Relaxed structures from a DFT study of the reaction Ga(CH3)3(g) → Ga(CH3)2* + CH3* (dissociative adsorption; Ga(CH3)2 goes to the N atom and CH3 to the Al atom) at two bonded surface atoms (bare Al and bare N) on clean AlN(10-10)

They can include metastable forms and reference structures, such as a clean host or a free molecule. Learned potentials proposed many of the starting structures, and made any amorphous part.

A molecule (3 C, 1 Ga and 9 H atoms), relaxed in r2SCAN+rVV10:
13
pbc="F F F"
Ga 0.003 -0.018 -0.003
C -0.002 -0.016 -1.963
H 0.019 1.02 -2.315
H 0.872 -0.516 -2.381
H -0.903 -0.474 -2.371
C 1.697 -0.045 0.982
H 2.016 0.986 1.168
H 1.597 -0.528 1.955
H 2.496 -0.534 0.423
C -1.693 0.042 0.978
H -2.022 -0.983 1.175
H -1.595 0.538 1.944
H -2.484 0.529 0.406

A slab (48 Al, 3 C, 1 Ga, 25 H and 48 N atoms), relaxed in r2SCAN+rVV10 with the first 48 atoms held:
125
Lattice="12.4152 0 0 0 9.9456 0 0 0 25" pbc="T T F"
H 0 4.48 6
H 3.104 4.48 6
H 6.208 4.48 6
H 9.311 4.48 6
H 0 9.453 6
H 3.104 9.453 6
H 6.208 9.453 6
H 9.311 9.453 6
H 0 2.213 6.542
H 3.104 2.213 6.542
H 6.208 2.213 6.542
H 9.311 2.213 6.542
H 0 7.186 6.542
H 3.104 7.186 6.542
H 6.208 7.186 6.542
H 9.311 7.186 6.542
Al 0 0 7.501
Al 3.104 0 7.501
Al 6.208 0 7.501
Al 9.311 0 7.501
N 0 1.898 7.501
N 3.104 1.898 7.501
N 6.208 1.898 7.501
N 9.311 1.898 7.501
Al 0 4.973 7.501
Al 3.104 4.973 7.501
Al 6.208 4.973 7.501
Al 9.311 4.973 7.501
N 0 6.871 7.501
N 3.104 6.871 7.501
N 6.208 6.871 7.501
N 9.311 6.871 7.501
Al 1.552 2.486 8.397
Al 4.656 2.486 8.397
Al 7.76 2.486 8.397
Al 10.863 2.486 8.397
N 1.552 4.385 8.397
N 4.656 4.385 8.397
N 7.76 4.385 8.397
N 10.863 4.385 8.397
Al 1.552 7.459 8.397
Al 4.656 7.459 8.397
Al 7.76 7.459 8.397
Al 10.863 7.459 8.397
N 1.552 9.357 8.397
N 4.656 9.357 8.397
N 7.76 9.357 8.397
N 10.863 9.357 8.397
N 1.562 1.882 10.185
N 4.655 1.873 10.17
N 7.753 1.882 10.18
N 10.864 1.876 10.179
Al 1.553 4.932 10.195
Al 4.656 4.941 10.186
Al 7.757 4.933 10.196
Al 10.862 4.937 10.198
N 1.553 6.844 10.18
N 4.655 6.85 10.177
N 7.76 6.843 10.176
N 10.862 6.847 10.181
Al 1.553 9.918 10.196
Al 4.656 9.915 10.194
Al 7.76 9.918 10.195
Al 10.863 9.91 10.197
Al 0.004 2.48 11.047
Al 9.308 2.48 11.046
Al 0 7.455 11.047
Al 3.103 7.464 11.04
Al 6.212 7.461 11.037
Al 9.308 7.453 11.05
Al 3.128 2.467 11.08
Al 6.188 2.471 11.069
N 0.001 4.366 11.089
N 3.116 4.361 11.086
N 6.193 4.363 11.088
N 9.308 4.366 11.091
N 0.001 9.339 11.087
N 3.103 9.344 11.086
N 6.21 9.341 11.08
N 9.311 9.338 11.087
N 0.001 1.852 12.883
N 3.131 1.875 12.9
N 6.19 1.876 12.872
N 9.313 1.85 12.881
Al 3.08 4.913 12.907
Al 6.223 4.917 12.915
N 0.002 6.823 12.884
N 3.109 6.814 12.882
N 6.21 6.815 12.864
N 9.303 6.823 12.89
Al 6.209 9.924 12.946
Al 9.306 4.92 12.964
Al 12.413 4.922 12.96
Al 0 9.897 12.959
Al 3.106 9.922 12.958
Al 9.31 9.896 12.959
Al 1.565 2.58 13.519
Al 7.747 2.574 13.516
Al 10.863 2.59 13.525
Al 1.556 7.568 13.522
Al 4.666 7.587 13.485
Al 7.749 7.569 13.535
Al 10.861 7.562 13.527
N 1.556 4.336 13.719
N 7.748 4.327 13.724
N 10.861 4.34 13.731
N 1.556 9.316 13.723
N 4.659 9.321 13.701
N 7.753 9.32 13.722
N 10.863 9.311 13.726
N 4.645 4.369 13.774
Al 4.673 2.454 13.855
Ga 4.601 4.829 15.63
H 7.023 5.68 15.745
C 4.856 2.018 15.792
H 5.378 1.056 15.853
H 5.885 7.044 15.989
C 6.09 5.989 16.223
H 3.907 1.88 16.32
H 5.454 2.699 16.425
H 2.278 3.985 16.366
C 3.029 4.658 16.772
H 2.565 5.641 16.89
H 6.202 5.944 17.308
H 3.341 4.323 17.764
